Relaxed point defects in Sn2CPO6 (P21/c)

Each is one defect in a periodic cell, named by the atoms that it adds and removes. Nearby atoms may have rearranged, and its site needn't be the most stable one. Unless it was free, the lattice is the bulk crystal's, which may come from another functional.

One interstitial C atom (C17O96P16Sn32, charge +3, atomic moments summing to 0.7 μB), loosely relaxed in r2SCAN:
161
Lattice="9.5046 -5.8989 -0.1027 9.5046 5.8989 -0.1027 2.6075 0 22.0721" pbc="T T T"
O 16.672 -1.202 0.213
O 11.899 -1.14 0.275
C 6.718 -2.42 0.386
C 11.586 -2.341 0.43
O 2.424 -1.153 0.39
O 7.13 -1.229 0.365
C 6.868 3.486 0.444
C 11.606 3.539 0.371
O 5.793 -2.874 1.112
Sn 5.809 0.681 1.225
Sn 15.142 0.698 1.169
Sn 10.536 0.762 1.181
O 10.76 3.045 1.172
Sn 10.471 -5.133 1.296
O 10.739 -2.803 1.256
O 6.068 2.996 1.291
O 16.906 0.971 2.266
O 12.196 0.787 2.444
O 7.499 0.766 2.474
O 2.578 0.862 2.792
Sn 9.233 -1.739 3.441
O 9.53 1.844 3.427
O 14.272 1.777 3.399
O 9.408 -3.943 3.459
O 4.574 2.111 3.579
P 7.911 -4.313 3.659
P 8.083 1.401 3.74
P 12.768 1.467 3.686
O 7.333 -2.842 3.876
Sn 5.184 -2.045 3.909
Sn 15.211 -1.966 3.931
Sn 10.278 3.823 3.873
P 3.308 1.416 3.969
O 12.168 2.869 3.952
O 7.324 2.609 4.276
O 11.836 -3.207 4.459
O 17.167 0.678 4.738
O 8.108 0.273 4.808
O 12.614 0.532 4.885
O 3.381 0.459 5.133
C 11.4 -3.163 5.675
O 10.52 -2.203 5.81
O 14.736 -2.438 5.945
O 5.125 -2.494 5.972
O 10.175 3.492 5.966
O 5.884 -0.212 6.744
O 15.25 -0.09 6.782
O 1.038 -0.027 6.914
Sn 7.721 0.779 6.886
Sn 17.118 0.879 6.885
O 10.647 0.005 7.013
Sn 12.614 0.959 6.961
P 5.154 -1.496 7.135
P 14.622 -1.458 7.116
O 8.552 -1.302 7.145
O 17.892 -1.121 7.13
P 9.899 4.477 7.099
P 10.059 -1.356 7.233
Sn 2.864 0.829 7.151
O 13.125 -1.139 7.392
O 3.689 -1.068 7.505
O 5.711 -2.198 8.37
O 10.57 -2.208 8.357
O 15.192 -2.097 8.38
O 10.393 3.883 8.417
Sn 12.154 3.618 9.518
Sn 7.371 -2.377 9.629
Sn 12.288 -2.214 9.632
O 7.199 -0.015 9.619
O 16.781 0.029 9.593
O 2.432 0.096 9.645
Sn 7.452 3.581 9.59
O 12.038 0.054 9.696
C 11.107 -5.337 10.386
C 6.373 0.482 10.435
C 15.907 0.491 10.375
O 10.77 -4.14 10.503
C 11.143 0.53 10.455
O 10.791 1.731 10.52
O 15.538 1.693 10.452
O 6.064 1.694 10.551
O 6.004 -1.71 11.318
O 10.792 -1.666 11.3
O 15.602 -1.701 11.264
C 15.223 -0.501 11.334
O 10.837 4.255 11.292
C 5.673 -0.495 11.399
C 10.428 -0.462 11.388
C 10.459 5.453 11.361
O 14.329 -0.074 12.112
O 19.088 -0.016 12.056
O 4.813 -0.046 12.2
O 9.534 -0.033 12.162
Sn 9.316 -3.674 12.532
Sn 14.093 -3.699 12.47
Sn 14.045 2.179 12.492
Sn 9.309 2.223 12.56
O 11.182 -3.895 13.443
O 15.916 1.975 13.399
O 6.436 1.978 13.498
O 11.175 1.969 13.462
O 17.997 1.108 14.416
O 8.501 1.097 14.517
O 13.251 1.081 14.462
O 3.749 1.107 14.552
P 11.74 -4.506 14.736
P 16.479 1.38 14.698
P 6.983 1.369 14.797
P 11.737 1.365 14.757
Sn 14 -0.961 14.917
Sn 18.743 -0.928 14.86
Sn 9.24 -0.952 14.972
Sn 4.477 -0.942 15.015
O 15.877 0.014 15.044
O 20.628 0.033 14.976
O 6.372 0.007 15.134
O 11.127 0.002 15.097
O 16.306 2.4 15.826
O 11.578 -3.493 15.871
O 6.812 2.385 15.928
O 11.583 2.381 15.888
O 18.49 -0.555 16.925
O 13.728 -0.57 16.972
O 8.982 -0.534 17.024
O 4.22 -0.531 17.07
O 9.411 -2.918 17.803
O 14.173 -2.947 17.767
O 9.429 2.964 17.822
O 14.174 3.001 17.787
Sn 11.289 -3.901 17.918
Sn 16.057 2.038 17.891
Sn 6.558 2 17.979
Sn 11.33 2.025 17.955
P 13.567 -1.582 18.106
P 18.32 -1.572 18.053
P 13.557 4.366 18.112
P 8.812 -1.551 18.153
O 16.801 -1.854 18.332
O 12.05 -1.86 18.398
O 7.295 -1.817 18.437
O 12.044 4.081 18.393
O 14.125 -0.978 19.402
O 18.861 -0.969 19.357
O 9.379 -0.959 19.452
O 4.608 -0.909 19.505
Sn 11.26 -0.761 20.341
Sn 16.003 -0.719 20.285
Sn 6.479 -0.675 20.401
Sn 11.2 5.202 20.395
O 11.011 2.933 20.745
O 15.759 2.991 20.67
O 10.958 -2.989 20.764
O 15.759 -2.949 20.766
C 10.035 -3.413 21.512
O 19.153 1.29 21.464
C 10.145 2.498 21.544
C 14.901 2.555 21.479
C 14.899 -3.359 21.586
O 9.783 1.289 21.621
O 14.559 1.345 21.57
O 5.059 1.334 21.832

One interstitial C atom (C17O96P16Sn32, charge -1, atomic moments summing to 0.7 μB), loosely relaxed in r2SCAN:
161
Lattice="9.5046 -5.8989 -0.1027 9.5046 5.8989 -0.1027 2.6075 0 22.0721" pbc="T T T"
C 11.555 -3.619 -0.018
O 16.734 -1.225 0.209
O 11.741 -1.256 0.304
O 2.378 -1.194 0.302
O 7.137 -1.202 0.289
C 11.557 3.499 0.345
C 6.822 -2.409 0.411
C 6.818 3.491 0.394
C 11.207 -2.395 0.591
O 10.662 3.067 1.126
O 5.978 -2.868 1.232
O 5.923 3.077 1.184
Sn 10.478 0.725 1.315
Sn 15.271 0.769 1.323
Sn 10.481 -4.935 1.443
O 10.313 -2.496 1.523
Sn 5.66 0.811 1.45
O 12.258 0.964 2.4
O 17.053 0.986 2.394
O 7.473 1.018 2.461
O 2.7 0.911 2.69
O 14.3 1.894 3.458
O 9.564 -4.032 3.644
O 4.794 1.917 3.555
O 9.526 1.893 3.551
P 12.789 1.596 3.691
P 8.048 -4.323 3.822
P 8.014 1.612 3.767
Sn 15.016 -1.96 3.89
P 3.305 1.606 3.911
Sn 10.254 3.906 3.899
Sn 5.532 -1.997 3.989
Sn 10.269 -1.965 4.037
O 12.145 2.954 4.004
O 12.169 -2.934 4.113
O 7.388 2.975 4.102
O 7.4 -2.975 4.168
O 17.322 0.541 4.828
O 12.606 0.596 4.842
O 7.804 0.592 4.895
O 3.214 0.638 5.092
O 14.796 -2.341 5.964
O 10.07 3.573 5.999
O 5.269 -2.351 6.066
O 10.088 -2.446 6.153
O 10.484 -0.017 6.81
O 15.23 0.028 6.792
O 5.746 0.01 6.903
Sn 12.362 0.967 6.905
Sn 17.13 0.964 6.887
O 0.983 0.039 6.954
Sn 7.639 0.95 6.971
P 14.609 -1.34 7.103
Sn 2.869 1 7.125
P 9.876 4.563 7.146
P 9.874 -1.37 7.211
P 5.107 -1.35 7.209
O 17.862 -1.068 7.302
O 8.353 -1.083 7.426
O 13.095 -1.059 7.359
O 3.6 -1.052 7.488
O 15.157 -1.954 8.4
O 10.415 3.942 8.444
O 5.657 -1.977 8.5
O 10.401 -1.868 8.566
Sn 12.241 3.681 9.42
Sn 7.478 -2.201 9.495
Sn 12.256 -2.172 9.476
Sn 7.49 3.689 9.458
O 16.807 0.066 9.646
O 2.56 0.062 9.805
O 7.269 0.072 9.75
O 12.086 0.101 9.753
C 15.909 0.502 10.42
C 11.173 -5.39 10.477
C 6.364 0.507 10.515
C 11.152 0.524 10.491
O 10.735 1.707 10.529
O 15.523 1.693 10.495
O 10.808 -4.192 10.559
O 5.976 1.699 10.579
O 15.609 -1.701 11.283
O 10.845 4.204 11.325
O 6.071 -1.691 11.39
O 10.888 -1.665 11.403
C 10.467 -0.483 11.434
C 15.229 -0.508 11.362
C 10.476 5.4 11.408
C 5.677 -0.5 11.457
O 14.335 -0.074 12.141
O 19.087 -0.061 12.082
O 4.77 -0.07 12.222
O 9.53 -0.057 12.166
Sn 14.131 -3.689 12.412
Sn 14.128 2.195 12.42
Sn 9.401 -3.69 12.477
Sn 9.358 2.218 12.452
O 11.241 -3.941 13.445
O 6.479 1.883 13.418
O 11.212 1.919 13.378
O 15.972 1.953 13.376
O 18.043 1.054 14.382
O 8.536 1.112 14.543
O 13.257 1.069 14.469
O 3.798 1.11 14.63
P 11.733 1.323 14.694
P 16.537 1.352 14.671
P 11.781 -4.53 14.757
P 7.017 1.413 14.781
Sn 9.202 -0.955 14.936
Sn 14.01 -0.957 14.939
Sn 18.8 -0.957 14.874
O 11.125 -0.051 15.002
O 15.903 0.004 15.028
O 20.689 -0.009 14.967
Sn 4.542 -0.922 15.094
O 6.414 0.063 15.206
O 11.491 2.33 15.817
O 16.4 2.372 15.798
O 6.813 2.504 15.818
O 11.56 -3.523 15.884
O 18.591 -0.463 16.912
O 9.049 -0.616 17.007
O 13.71 -0.486 16.975
O 4.309 -0.614 17.181
O 14.142 2.816 17.5
O 14.233 -2.841 17.733
O 9.47 -2.983 17.848
Sn 16.066 1.958 17.844
O 9.43 3.041 17.758
Sn 11.236 1.955 17.882
Sn 11.374 -3.889 17.973
P 18.343 -1.487 18.031
Sn 6.639 2.113 17.98
P 8.824 -1.624 18.142
P 13.572 -1.515 18.108
P 13.58 4.129 18.063
O 16.831 -1.728 18.237
O 7.307 -1.909 18.343
O 12.051 3.93 18.291
O 12.067 -1.847 18.373
O 18.914 -0.935 19.343
O 9.341 -0.995 19.442
O 14.096 -0.881 19.401
O 14.162 4.403 19.44
O 4.957 1.03 20.232
O 15.712 -3.039 20.391
Sn 11.15 -0.708 20.448
Sn 11.247 5.124 20.427
Sn 6.398 -0.765 20.456
Sn 15.818 -0.858 20.593
O 10.983 -2.967 20.734
O 10.95 2.874 20.71
C 14.762 -3.836 20.808
O 15.902 2.813 20.885
C 10.127 -3.413 21.547
C 10.061 2.466 21.51
O 9.653 1.284 21.598
O 14.469 1.265 21.618
O 19.307 1.278 21.558
C 14.916 2.448 21.563

One interstitial P atom (C16O96P17Sn32, charge +1), loosely relaxed in r2SCAN:
161
Lattice="9.5046 -5.8989 -0.1027 9.5046 5.8989 -0.1027 2.6075 0 22.0721" pbc="T T T"
O 16.618 -1.27 0.224
O 11.889 -1.217 0.227
C 11.508 -2.41 0.296
O 7.05 -1.255 0.287
C 11.545 3.472 0.337
C 6.691 -2.457 0.374
O 2.393 -1.226 0.362
C 6.767 3.426 0.431
O 10.583 -2.844 1.04
O 5.799 -2.904 1.145
O 10.67 3.004 1.122
O 5.921 2.961 1.244
Sn 10.379 -5.103 1.318
Sn 5.666 0.648 1.314
Sn 10.415 0.7 1.264
Sn 15.138 0.7 1.302
O 16.954 0.986 2.283
O 12.18 0.842 2.375
O 7.374 0.723 2.489
O 2.655 1.021 2.503
O 9.464 1.736 3.32
O 9.488 -3.942 3.396
O 14.23 1.816 3.376
P 12.622 -4.135 3.647
P 12.726 1.496 3.647
P 7.993 -4.291 3.676
P 7.988 1.406 3.712
O 4.642 1.89 3.702
O 12.025 -2.755 3.836
Sn 10.094 -1.848 3.778
Sn 10.149 3.724 3.798
Sn 5.405 -2.058 3.932
Sn 15.041 -2.043 3.93
O 7.325 -2.954 4.037
O 12.071 2.851 3.96
O 7.344 2.75 4.065
O 17.384 0.585 4.704
O 12.589 0.515 4.815
O 7.955 0.434 4.896
O 2.755 0.838 4.982
O 10.052 -2.148 5.854
O 9.811 3.105 5.871
O 5.14 -2.501 6.004
O 14.82 -2.402 6.027
P 11.248 -4.985 6.209
O 11.029 5.166 6.271
O 15.429 -0.036 6.73
O 5.832 -0.191 6.81
Sn 17.298 0.996 6.774
O 10.586 0.102 6.907
Sn 7.686 0.94 6.938
Sn 12.487 1.013 6.865
P 9.972 4.182 6.932
P 9.973 -1.287 7.106
P 14.739 -1.339 7.13
O 18.191 -0.955 7.143
P 5.244 -1.564 7.201
O 13.24 -0.989 7.414
O 8.481 -1.025 7.484
O 3.838 -1.179 7.768
Sn 3.805 0.999 8.038
O 10.54 3.618 8.224
O 5.977 -2.273 8.335
O 10.589 -2.056 8.286
O 15.277 -1.936 8.437
Sn 7.654 -2.152 9.536
Sn 12.299 -2.022 9.468
Sn 12.206 3.553 9.485
O 2.309 0.022 9.588
Sn 7.517 3.681 9.634
O 7.276 0.118 9.697
O 16.897 0.108 9.656
O 11.969 0.187 9.676
C 11.046 -5.359 10.369
C 16.013 0.565 10.433
O 10.794 -4.148 10.506
C 6.429 0.582 10.509
C 11.063 0.598 10.46
O 10.67 1.783 10.543
O 15.664 1.766 10.536
O 6.164 1.799 10.679
O 6.035 -1.626 11.296
O 10.802 -1.614 11.294
O 15.687 -1.635 11.31
O 10.75 4.251 11.263
C 5.678 -0.428 11.396
C 10.404 -0.427 11.396
C 15.302 -0.436 11.361
C 10.401 5.453 11.352
O 14.384 -0.009 12.11
O 19.064 0.009 12.072
O 4.767 0.007 12.158
O 9.512 -0.013 12.186
Sn 14.167 2.264 12.392
Sn 9.361 -3.63 12.512
Sn 14.109 -3.644 12.475
Sn 9.307 2.256 12.571
O 11.212 -3.887 13.444
O 11.184 1.992 13.442
O 15.975 2.039 13.407
O 6.436 1.969 13.531
O 13.256 1.121 14.481
O 18.018 1.135 14.461
O 3.762 1.125 14.585
O 8.5 1.104 14.569
P 11.75 -4.494 14.747
P 11.744 1.399 14.744
P 16.499 1.418 14.71
P 6.983 1.378 14.836
Sn 13.98 -0.906 14.919
Sn 18.738 -0.906 14.874
Sn 4.47 -0.929 15.038
Sn 9.248 -0.933 14.982
O 20.636 0.04 14.971
O 15.873 0.054 15.023
O 11.13 0.033 15.086
O 6.367 0.016 15.177
O 16.307 2.422 15.846
O 11.56 -3.488 15.883
O 11.556 2.414 15.873
O 6.803 2.4 15.957
O 18.492 -0.547 16.939
O 13.72 -0.553 16.988
O 8.984 -0.546 17.037
O 4.194 -0.549 17.094
O 9.408 -2.924 17.833
O 14.159 -2.929 17.786
O 9.408 2.97 17.833
O 14.159 2.983 17.793
Sn 11.299 2.013 17.942
Sn 16.051 2.033 17.914
Sn 11.296 -3.886 17.952
Sn 6.547 2.021 18.022
P 13.542 -1.566 18.123
P 18.294 -1.566 18.064
P 13.527 4.339 18.129
P 8.786 -1.561 18.166
O 16.776 -1.84 18.31
O 7.271 -1.835 18.417
O 12.027 -1.849 18.391
O 12.017 4.046 18.396
O 14.092 -0.963 19.421
O 18.829 -0.966 19.371
O 9.327 -0.957 19.468
O 4.569 -0.944 19.527
Sn 11.157 -0.764 20.441
Sn 15.933 -0.707 20.381
Sn 6.4 -0.699 20.496
Sn 11.137 5.152 20.473
O 10.907 -3.02 20.745
O 15.74 -2.992 20.698
O 10.915 2.871 20.742
O 15.723 2.931 20.671
C 10.008 -3.46 21.515
C 14.829 -3.423 21.458
O 19.149 1.24 21.492
O 14.477 1.28 21.521
C 10.045 2.432 21.539
C 14.84 2.48 21.453
O 9.68 1.23 21.625
O 4.947 1.28 21.646

One interstitial P atom (C16O96P17Sn32, charge +3), loosely relaxed in r2SCAN:
161
Lattice="9.5046 -5.8989 -0.1027 9.5046 5.8989 -0.1027 2.6075 0 22.0721" pbc="T T T"
O 11.923 -1.123 0.236
C 11.584 -2.332 0.349
O 16.839 -1.181 0.314
C 6.817 -2.365 0.42
O 7.183 -1.161 0.367
O 2.506 -1.094 0.352
C 11.698 3.591 0.354
C 6.952 3.527 0.48
Sn 10.587 -5.193 1.116
O 10.703 -2.809 1.11
Sn 10.626 0.785 1.086
O 10.846 3.104 1.145
O 5.918 -2.835 1.169
Sn 5.775 0.777 1.183
Sn 15.351 0.752 1.27
O 6.092 3.053 1.28
O 12.232 0.831 2.418
O 17.131 1.173 2.419
O 7.473 0.858 2.49
O 2.699 0.915 2.56
Sn 8.87 -1.167 3.437
O 14.319 1.819 3.375
O 9.49 1.985 3.425
P 12.824 1.47 3.668
P 8.037 1.594 3.731
O 4.609 2.03 3.699
P 7.884 -4.155 3.892
O 9.488 -3.87 3.901
Sn 5.032 -1.972 3.94
P 3.242 1.408 3.885
O 7.351 -2.691 4.014
Sn 15.003 -1.943 3.969
O 12.236 2.884 3.975
Sn 10.342 3.901 3.973
O 7.271 2.785 4.232
O 11.793 -3.261 4.29
O 8.061 0.421 4.794
O 12.684 0.525 4.852
O 17.057 0.825 4.919
O 3.145 0.348 4.968
P 10.48 -3.563 5.192
O 10.002 -2.008 5.491
O 5.151 -2.549 5.947
O 14.844 -2.353 6.015
O 10.042 3.349 5.989
O 5.759 -0.243 6.776
O 10.573 0.059 6.805
Sn 12.527 0.97 6.935
O 10.565 5.653 6.889
P 9.913 -1.275 6.991
O 15.281 -0.023 6.956
Sn 7.519 0.865 7.009
P 5.116 -1.594 7.147
Sn 17.192 0.814 7.126
P 14.641 -1.402 7.194
O 8.419 -1.1 7.226
Sn 2.92 0.709 7.201
P 9.874 4.314 7.172
O 17.873 -1.234 7.282
O 13.125 -1.101 7.381
O 3.641 -1.267 7.508
O 10.528 -2.247 7.967
O 5.747 -2.285 8.349
O 10.38 3.634 8.446
O 15.132 -2.074 8.476
Sn 12.178 -2.267 9.37
O 11.868 -0.004 9.549
Sn 7.398 -2.362 9.618
O 7.11 -0.006 9.554
Sn 7.428 3.548 9.626
Sn 12.159 3.506 9.553
O 2.414 -0.064 9.693
O 16.817 -0.016 9.654
C 11.067 -5.474 10.393
O 10.692 -4.282 10.441
C 6.31 0.475 10.41
C 11.046 0.457 10.392
C 15.929 0.467 10.415
O 5.987 1.681 10.533
O 10.756 1.666 10.548
O 15.575 1.67 10.469
O 10.635 -1.761 11.126
O 6.028 -1.719 11.314
O 15.601 -1.715 11.321
C 10.341 -0.551 11.309
O 10.808 4.146 11.34
C 5.668 -0.512 11.401
C 15.221 -0.515 11.369
C 10.438 5.347 11.403
O 14.315 -0.074 12.124
O 19.091 -0.103 12.113
O 4.824 -0.073 12.222
O 9.522 -0.11 12.159
Sn 9.33 -3.746 12.479
Sn 14.08 -3.699 12.466
Sn 9.329 2.169 12.524
Sn 14.065 2.177 12.512
O 11.19 -3.918 13.427
O 11.188 1.939 13.449
O 15.94 1.944 13.405
O 6.434 1.951 13.495
O 18.022 1.073 14.426
O 8.512 1.065 14.512
O 13.265 1.076 14.471
O 3.76 1.099 14.555
P 11.746 -4.524 14.723
P 11.744 1.339 14.746
P 16.51 1.357 14.702
P 7 1.358 14.791
Sn 9.253 -0.98 14.945
Sn 14.015 -0.965 14.92
Sn 18.763 -0.962 14.871
Sn 4.492 -0.945 15.01
O 20.646 0.011 14.965
O 11.145 -0.03 15.078
O 15.894 0.003 15.07
O 6.377 0.009 15.162
O 16.35 2.391 15.823
O 11.576 -3.509 15.859
O 6.85 2.393 15.914
O 11.57 2.353 15.88
O 9.051 -0.555 17.011
O 18.577 -0.555 16.954
O 13.758 -0.546 16.982
O 4.242 -0.542 17.074
O 9.458 -2.936 17.822
O 14.223 -2.923 17.761
O 9.467 2.954 17.849
O 14.214 2.978 17.75
Sn 11.344 -3.905 17.913
Sn 11.358 1.998 17.942
Sn 16.1 2.022 17.871
Sn 6.612 2.03 17.964
P 8.864 -1.561 18.142
P 13.613 -1.563 18.112
P 18.381 -1.57 18.076
P 13.603 4.339 18.101
O 16.854 -1.829 18.336
O 7.338 -1.815 18.41
O 12.097 -1.849 18.408
O 12.091 4.053 18.404
O 9.412 -0.959 19.446
O 14.181 -0.965 19.408
O 18.923 -0.985 19.392
O 4.675 -0.962 19.497
Sn 11.299 -0.716 20.321
Sn 16.066 -0.684 20.291
Sn 6.577 -0.636 20.31
Sn 11.298 5.19 20.366
O 15.905 3.03 20.699
O 11.032 -2.93 20.768
O 15.854 -2.912 20.753
O 11.085 2.946 20.772
C 14.937 -3.325 21.505
C 15.023 2.607 21.483
C 10.156 -3.36 21.563
O 9.786 1.34 21.606
O 19.334 1.328 21.573
O 14.67 1.394 21.562
C 10.196 2.536 21.558
O 5.073 1.363 21.671

One interstitial P atom (C16O96P17Sn32, charge +5), loosely relaxed in r2SCAN:
161
Lattice="9.5046 -5.8989 -0.1027 9.5046 5.8989 -0.1027 2.6075 0 22.0721" pbc="T T T"
C 11.616 -2.177 0.209
O 16.679 -1.324 0.23
O 12.043 -0.989 0.229
O 7.088 -1.341 0.386
C 6.804 -2.56 0.499
O 2.351 -0.876 0.498
C 6.859 3.361 0.468
Sn 10.412 -4.907 0.734
C 11.679 3.826 0.652
O 10.622 -2.607 0.849
Sn 15.357 0.44 1.133
Sn 10.66 0.606 1.107
Sn 5.797 0.531 1.27
O 6.049 2.882 1.304
O 6.046 -3.095 1.356
O 10.97 3.33 1.61
O 2.506 1.173 2.27
O 17.165 0.572 2.382
O 12.318 0.874 2.446
O 7.377 0.641 2.655
O 9.337 1.999 3.212
P 12.54 -4.049 3.396
O 4.533 1.804 3.648
O 11.99 -2.698 3.74
Sn 10.448 3.539 3.749
P 17.395 1.101 3.773
P 12.796 1.335 3.813
P 7.964 1.441 3.801
Sn 14.974 -2.083 3.914
O 14.305 1.574 3.855
O 9.598 -4.763 4.004
Sn 5.652 -2.287 3.996
O 7.541 -3.351 4.104
Sn 10.528 -1.166 4.137
O 12.201 2.754 4.176
O 7.176 2.646 4.268
P 1.084 0.119 4.719
O 2.477 0.809 4.72
O 17.056 0.132 4.872
O 12.3 0.312 4.874
O 8.28 0.504 4.971
O 9.736 3.335 5.699
O 14.526 -2.563 5.944
O 10.283 -2.088 5.966
O 5.608 -2.349 6.13
O 10.348 5.722 6.129
O 15.117 -0.237 6.804
P 9.707 4.33 6.855
O 5.795 0.092 7.004
Sn 16.88 0.83 7.005
P 14.476 -1.588 7.133
Sn 7.916 0.942 7.062
P 5.255 -1.391 7.247
O 17.846 -1.129 7.191
O 10.471 0.115 7.16
Sn 12.464 0.831 7.156
P 9.92 -1.337 7.26
O 3.731 -1.056 7.324
O 8.389 -1.125 7.402
Sn 3.825 1.105 7.387
O 13 -1.231 7.453
O 10.591 3.945 7.982
O 15.085 -2.317 8.328
O 10.417 -2.107 8.469
O 5.703 -1.925 8.592
O 16.538 -0.027 9.415
Sn 12.149 3.699 9.465
O 2.441 0.152 9.598
Sn 7.487 -2.264 9.679
Sn 12.143 -2.249 9.674
O 11.993 0.089 9.65
Sn 7.309 3.521 9.671
O 7.362 0.066 9.802
C 11.087 -5.288 10.316
C 15.777 0.5 10.286
C 11.098 0.59 10.398
O 15.492 1.713 10.39
O 10.72 1.781 10.406
O 10.757 -4.092 10.465
C 6.427 0.508 10.522
O 5.997 1.694 10.529
O 10.689 4.281 11.074
O 15.498 -1.679 11.242
C 10.375 5.494 11.23
O 10.776 -1.59 11.335
C 15.144 -0.466 11.306
O 6.135 -1.673 11.442
C 10.417 -0.382 11.386
C 5.728 -0.48 11.477
O 19.034 0.01 11.957
O 14.308 -0.015 12.124
O 4.8 -0.056 12.213
O 9.541 0.058 12.172
Sn 14.021 -3.7 12.522
Sn 14.071 2.245 12.478
Sn 9.283 -3.655 12.579
Sn 9.279 2.279 12.562
O 11.173 -3.923 13.439
O 11.181 2.046 13.415
O 15.932 1.974 13.39
O 6.417 1.965 13.473
O 18.007 1.091 14.391
O 13.255 1.153 14.437
O 8.502 1.135 14.505
O 3.752 1.117 14.563
P 11.733 -4.525 14.735
P 11.736 1.423 14.705
P 16.495 1.387 14.689
Sn 18.773 -0.948 14.828
P 6.983 1.4 14.781
Sn 9.254 -0.916 14.93
Sn 13.978 -0.903 14.907
Sn 4.504 -0.936 15.012
O 20.652 -0.003 14.955
O 11.131 0.053 15.028
O 15.871 0.051 15.09
O 6.384 0.048 15.176
O 16.369 2.437 15.802
O 11.549 -3.521 15.874
O 11.555 2.42 15.855
O 6.818 2.451 15.886
O 18.598 -0.563 16.896
O 9.059 -0.548 17.012
O 13.669 -0.518 16.972
O 4.187 -0.535 17.069
O 14.18 -2.899 17.7
O 14.196 2.986 17.696
O 9.43 -2.939 17.831
Sn 16.083 2.067 17.829
O 9.412 2.926 17.786
Sn 11.316 -3.929 17.921
Sn 11.306 1.941 17.882
Sn 6.554 2.063 17.914
P 18.369 -1.584 18.004
P 8.867 -1.554 18.142
P 13.568 -1.55 18.092
P 13.577 4.331 18.084
O 16.826 -1.778 18.254
O 12.069 -1.868 18.441
O 7.329 -1.788 18.42
O 12.071 4.012 18.411
O 18.902 -1.017 19.333
O 14.184 -0.972 19.379
O 4.662 -0.986 19.482
O 9.403 -0.95 19.451
Sn 16.126 -0.561 20.078
Sn 6.58 -0.542 20.217
Sn 11.28 5.044 20.304
Sn 11.261 -0.83 20.384
O 10.912 -3.059 20.74
O 15.978 -2.781 20.723
O 10.998 2.811 20.756
O 15.856 3.24 20.985
O 14.522 -4.35 21.337
C 14.982 -3.166 21.371
O 19.242 1.169 21.517
C 10.068 -3.512 21.553
C 10.151 2.377 21.577
O 9.82 1.163 21.693
C 14.963 2.811 21.748
O 14.579 1.61 21.757
